Relaxed structures: P-3m1 ZrTe2(0001) on P6/mmm CoSn(0001)

7 cells of ZrTe2(0001) on 4 of CoSn(0001), with [1-540] along [11-20]; the film is strained by −0.9% and −0.9% in the plane and +0.8% along its normal. The learned potential PET-MAD placed the film on the substrate, for up to three pairs of terminations. DFT then relaxed up to 6 Å on each side of the interface, with the rest of the substrate held and the rest of the film rigid, and the same atoms of each slab alone.

The interface (36 Co, 36 Sn, 28 Te and 14 Zr atoms), relaxed in r2SCAN+rVV10:
114
Lattice="10.4619 0 0 -5.2309 9.0603 0 0 0 38.4" pbc="T T F"
Sn 2.616 1.513 7.594
Sn 7.847 1.513 7.594
Sn 0 3.023 7.594
Sn 5.231 3.023 7.594
Sn 0.001 6.043 7.594
Sn 5.232 6.043 7.594
Sn -2.616 7.553 7.594
Sn 2.615 7.553 7.594
Co 2.614 0.002 9.732
Sn 5.229 0 9.694
Co 7.845 0.002 9.732
Sn 10.46 0 9.694
Co -1.309 2.268 9.732
Co 1.306 2.264 9.731
Co 3.922 2.268 9.732
Co 6.537 2.264 9.731
Co -0.001 4.532 9.732
Sn 2.613 4.53 9.694
Co 5.229 4.532 9.732
Sn 7.844 4.53 9.694
Co -3.925 6.798 9.732
Co -1.31 6.794 9.731
Co 1.306 6.798 9.732
Co 3.921 6.794 9.731
Sn 2.617 1.511 11.812
Sn 7.848 1.511 11.812
Sn 0 3.023 11.813
Sn 5.231 3.023 11.813
Sn 0.001 6.041 11.812
Sn 5.232 6.041 11.812
Sn -2.615 7.553 11.813
Sn 2.616 7.553 11.813
Sn 0.003 0.004 13.905
Co 2.622 0.005 13.897
Sn 5.234 0 13.907
Co -1.306 2.269 13.896
Co 1.318 2.271 13.903
Co 3.921 2.272 13.9
Co 6.539 2.268 13.893
Sn -2.615 4.532 13.906
Co 0.006 4.533 13.907
Sn 2.617 4.532 13.917
Co 5.227 4.54 13.905
Co -1.301 6.79 13.902
Co 1.307 6.787 13.91
Co 3.923 6.794 13.906
Co 6.534 6.797 13.899
Co 2.618 9.058 13.896
Sn 2.635 1.51 15.995
Sn 7.846 1.508 15.973
Sn 0.018 3.021 15.986
Sn 5.226 3.034 15.98
Sn -0.005 6.024 16.012
Sn 5.224 6.058 16.004
Sn -2.614 7.548 15.972
Sn 2.61 7.537 15.992
Sn 0 0 17.968
Co 7.841 0.006 18.003
Co 1.309 2.223 18.01
Co 3.964 2.253 18.038
Co 6.53 2.251 18.002
Co 9.156 2.259 18
Co 5.271 4.545 18.015
Sn 7.85 4.506 17.974
Co 1.283 6.814 18.036
Co -2.607 9.04 18.037
Sn -0.005 9.047 17.973
Co -0.02 4.498 18.066
Sn 2.623 4.525 18.127
Co -3.9 6.806 18.052
Co -1.346 6.785 18.053
Co 3.92 6.833 18.07
Te 2.045 0.804 20.347
Te 6.102 5.783 20.333
Te -0.229 6.8 20.316
Te 5.61 2.012 20.384
Te -0.978 3.126 20.376
Te 3.287 8.255 20.359
Te 2.644 4.458 20.93
Zr -2.579 7.484 21.979
Zr -0.293 0.986 22.202
Zr 7.139 3.638 22.214
Zr 1.105 8.757 22.189
Zr 3.52 2.236 22.425
Zr 0.276 4.83 22.413
Zr 4.125 6.342 22.419
Te 7.879 1.439 23.898
Te -1.966 5.421 23.989
Te 5.776 7.981 23.987
Te -1.102 9.053 23.987
Te 1.155 2.653 24.064
Te 4.96 4.097 24.057
Te 1.807 6.664 24.064
Te 1.892 0.576 27.206
Te 5.629 1.87 27.206
Te -1.097 3.164 27.206
Te 2.64 4.459 27.206
Te 6.376 5.753 27.206
Te -0.349 7.048 27.206
Te 3.387 8.342 27.206
Zr -0.347 0.998 28.986
Zr 3.389 2.292 28.986
Zr 7.125 3.587 28.986
Zr 0.4 4.881 28.986
Zr 4.136 6.175 28.986
Zr -2.589 7.47 28.986
Zr 1.147 8.764 28.986
Te 4.139 0.146 30.771
Te 7.875 1.44 30.771
Te 1.15 2.734 30.771
Te 4.886 4.029 30.771
Te -1.84 5.323 30.771
Te 1.897 6.617 30.771
Te 5.633 7.912 30.771

The strained slab of P-3m1 ZrTe2(0001) alone (28 Te and 14 Zr atoms), relaxed in r2SCAN+rVV10:
42
Lattice="10.4619 0 0 -5.2309 9.0603 0 0 0 24" pbc="T T F"
Te 1.902 0.564 6.804
Te 5.639 1.859 6.803
Te -1.086 3.153 6.804
Te 2.65 4.448 6.804
Te 6.386 5.742 6.804
Te -0.338 7.036 6.804
Te 3.398 8.33 6.803
Zr -0.341 0.987 8.589
Zr 3.398 2.28 8.587
Zr 7.135 3.576 8.59
Zr 0.412 4.869 8.591
Zr 4.147 6.163 8.591
Zr -2.58 7.46 8.59
Zr 1.156 8.752 8.588
Te 4.149 0.137 10.367
Te 7.885 1.43 10.369
Te 1.16 2.724 10.368
Te 4.895 4.018 10.368
Te -1.829 5.313 10.368
Te 1.906 6.608 10.368
Te 5.643 7.901 10.368
Te 1.909 0.563 13.632
Te 5.646 1.857 13.632
Te -1.08 3.152 13.632
Te 2.657 4.446 13.632
Te 6.393 5.74 13.632
Te -0.332 7.035 13.632
Te 3.404 8.329 13.632
Zr -0.33 0.985 15.412
Zr 3.406 2.279 15.412
Zr 7.143 3.574 15.412
Zr 0.417 4.868 15.412
Zr 4.153 6.162 15.412
Zr -2.572 7.457 15.412
Zr 1.164 8.751 15.412
Te 4.156 0.133 17.197
Te 7.892 1.427 17.197
Te 1.167 2.722 17.197
Te 4.903 4.016 17.197
Te -1.822 5.31 17.197
Te 1.914 6.605 17.197
Te 5.65 7.899 17.197

The interface (36 Co, 36 Sn, 28 Te and 14 Zr atoms), relaxed in r2SCAN+rVV10:
114
Lattice="10.4619 0 0 -5.2309 9.0603 0 0 0 38.4" pbc="T T F"
Sn 0.001 3.019 6.603
Sn 5.232 3.019 6.603
Sn -2.615 7.549 6.603
Sn 2.616 7.549 6.603
Sn 0.001 0 8.376
Sn 5.232 0 8.376
Sn -2.615 4.53 8.376
Sn 2.616 4.53 8.376
Co 2.615 0.074 8.591
Co 7.846 0.074 8.591
Co 1.374 2.226 8.591
Co 3.856 2.228 8.591
Co 6.605 2.226 8.591
Co 9.087 2.228 8.591
Co 0 4.604 8.591
Co 5.231 4.604 8.591
Co -1.242 6.756 8.591
Co 1.241 6.758 8.591
Co 3.989 6.756 8.591
Co 6.471 6.758 8.591
Sn 0.001 3.022 10.601
Sn 5.232 3.022 10.601
Sn -2.615 7.552 10.601
Sn 2.616 7.552 10.601
Sn 2.616 1.511 10.695
Sn 7.847 1.511 10.695
Sn 0.001 6.041 10.695
Sn 5.232 6.041 10.695
Sn 0 0 12.733
Co 2.615 0 12.733
Sn 5.231 0 12.733
Co 7.846 0 12.733
Co -1.308 2.265 12.733
Co 1.308 2.265 12.733
Co 3.923 2.265 12.733
Co 6.539 2.265 12.733
Sn -2.615 4.53 12.733
Co 0 4.53 12.733
Sn 2.615 4.53 12.733
Co 5.231 4.53 12.733
Co -3.923 6.795 12.733
Co -1.308 6.795 12.733
Co 1.308 6.795 12.733
Co 3.923 6.795 12.733
Sn 0.003 3.023 14.765
Sn 5.238 3.015 14.767
Sn -2.619 7.546 14.767
Sn 2.615 7.549 14.784
Sn 2.617 1.509 14.87
Sn 7.849 1.504 14.858
Sn 0.002 6.047 14.858
Sn 5.223 6.039 14.858
Co -1.232 2.322 16.862
Co 1.217 2.321 16.872
Co 4.023 2.313 16.873
Co 6.471 2.297 16.866
Co 0.006 4.449 16.856
Co 5.242 4.434 16.863
Co -3.861 6.841 16.863
Co -1.397 6.83 16.867
Co 1.381 6.825 16.892
Co 3.855 6.845 16.891
Co -2.622 8.949 16.876
Co 2.601 8.978 16.892
Sn 10.453 0.001 17.099
Sn 2.62 4.535 17.095
Sn 7.844 4.53 17.066
Sn 0.001 9.05 17.106
Sn 2.615 1.517 18.736
Sn 7.908 1.544 18.828
Sn -0.063 6.045 18.824
Sn 5.224 5.972 18.824
Te 6.324 2.718 21.447
Te -0.392 3.998 21.441
Te -3.367 6.605 21.448
Te 9.331 0.127 21.455
Te 3.343 5.303 21.455
Te 0.354 7.907 21.46
Te 2.598 1.422 21.62
Zr 7.836 4.444 23.236
Zr 7.09 0.569 23.279
Zr 0.292 1.859 23.309
Zr 4.13 3.205 23.309
Zr 1.1 5.736 23.275
Zr 4.845 7.027 23.278
Zr -1.854 8.272 23.311
Te 4.853 0.997 25.039
Te 1.859 3.58 25.032
Te 2.606 7.464 25.037
Te -4.118 8.76 25.037
Te 8.552 2.304 25.061
Te 5.627 4.899 25.059
Te -1.121 6.14 25.06
Te 9.338 0.126 28.22
Te 2.613 1.42 28.22
Te 6.349 2.714 28.22
Te -0.376 4.009 28.22
Te 3.36 5.303 28.22
Te -3.366 6.597 28.22
Te 0.371 7.892 28.22
Zr 7.098 0.548 30
Zr 0.373 1.842 30
Zr 4.109 3.136 30
Zr 7.846 4.431 30
Zr 1.12 5.725 30
Zr 4.857 7.019 30
Zr -1.869 8.314 30
Te 4.859 0.99 31.785
Te 8.595 2.284 31.785
Te 1.87 3.579 31.785
Te 5.606 4.873 31.785
Te -1.119 6.167 31.785
Te 2.617 7.462 31.785
Te -4.108 8.756 31.785

The interface (36 Co, 36 Sn, 28 Te and 14 Zr atoms), relaxed in r2SCAN+rVV10:
114
Lattice="10.4619 0 0 -5.2309 9.0603 0 0 0 38.4" pbc="T T F"
Sn -0.004 0.007 7.094
Sn 5.227 0.007 7.094
Sn -2.619 4.537 7.094
Sn 2.612 4.537 7.094
Co 1.313 2.269 7.385
Co 3.917 2.27 7.384
Co 6.544 2.269 7.385
Co 9.148 2.27 7.384
Co -0.007 4.529 7.385
Co 5.224 4.529 7.385
Co -1.303 6.799 7.385
Co 1.301 6.8 7.384
Co 3.928 6.799 7.385
Co 6.532 6.8 7.384
Co -2.622 9.059 7.385
Co 2.608 9.059 7.385
Sn 2.616 1.51 9.396
Sn 7.847 1.51 9.396
Sn 0.001 3.021 9.396
Sn 5.232 3.021 9.396
Sn 0.001 6.04 9.396
Sn 5.232 6.04 9.396
Sn -2.615 7.551 9.396
Sn 2.616 7.551 9.396
Sn 0 0 11.483
Co 2.615 0 11.483
Sn 5.231 0 11.483
Co 7.846 0 11.483
Co -1.308 2.265 11.483
Co 1.308 2.265 11.483
Co 3.923 2.265 11.483
Co 6.539 2.265 11.483
Sn -2.615 4.53 11.483
Co 0 4.53 11.483
Sn 2.615 4.53 11.483
Co 5.231 4.53 11.483
Co -3.923 6.795 11.483
Co -1.308 6.795 11.483
Co 1.308 6.795 11.483
Co 3.923 6.795 11.483
Sn 2.617 1.508 13.578
Sn 7.848 1.513 13.569
Sn 0 3.02 13.569
Sn 5.23 3.018 13.567
Sn -0.001 6.042 13.56
Sn 5.227 6.038 13.571
Sn 2.618 7.549 13.574
Sn -2.618 7.554 13.568
Co 7.84 0.003 15.63
Co -1.303 2.264 15.643
Co 1.305 2.271 15.636
Co 3.925 2.275 15.643
Co 6.535 2.261 15.633
Co 0.001 4.539 15.631
Co 5.24 4.524 15.632
Co -3.919 6.789 15.628
Co -1.306 6.791 15.628
Co 1.297 6.792 15.635
Sn 5.229 0.005 15.695
Sn 2.622 4.53 15.697
Sn 7.843 4.525 15.69
Co 3.926 6.798 15.655
Co -2.619 9.054 15.657
Sn 5.23 9.059 15.698
Sn 2.615 1.52 17.768
Sn 7.845 1.512 17.763
Sn 0.005 3.035 17.767
Sn 5.241 3.018 17.783
Sn -0.01 6.046 17.78
Sn 5.242 6.024 17.765
Sn -2.621 7.527 17.769
Sn 2.603 7.56 17.76
Te 7.044 4.639 21.034
Te 6.272 0.745 21.053
Te -0.429 2.054 21.076
Te 3.286 3.36 21.054
Te 0.306 5.937 21.107
Te 4.041 7.238 21.075
Te -2.681 8.511 21.081
Zr 4.046 1.2 22.85
Zr 7.774 2.485 22.84
Zr 4.798 5.074 22.844
Zr 1.063 3.772 22.875
Zr -1.946 6.358 22.874
Zr 1.804 7.675 22.876
Zr -4.92 8.954 22.859
Te 8.537 0.344 24.633
Te 1.816 1.619 24.64
Te 5.546 2.922 24.623
Te -1.188 4.205 24.635
Te 2.565 5.509 24.636
Te 6.282 6.8 24.64
Te -0.44 8.104 24.636
Te 6.292 0.76 27.829
Te -0.434 2.054 27.829
Te 3.303 3.348 27.829
Te 7.039 4.643 27.829
Te 0.313 5.937 27.829
Te 4.05 7.231 27.829
Te -2.676 8.525 27.829
Zr 4.052 1.182 29.608
Zr 7.788 2.476 29.608
Zr 1.063 3.77 29.608
Zr 4.799 5.065 29.608
Zr -1.926 6.359 29.608
Zr 1.81 7.653 29.608
Zr -4.915 8.948 29.608
Te 8.538 0.33 31.393
Te 1.812 1.624 31.393
Te 5.549 2.918 31.393
Te -1.177 4.213 31.393
Te 2.56 5.507 31.393
Te 6.296 6.801 31.393
Te -0.43 8.095 31.393
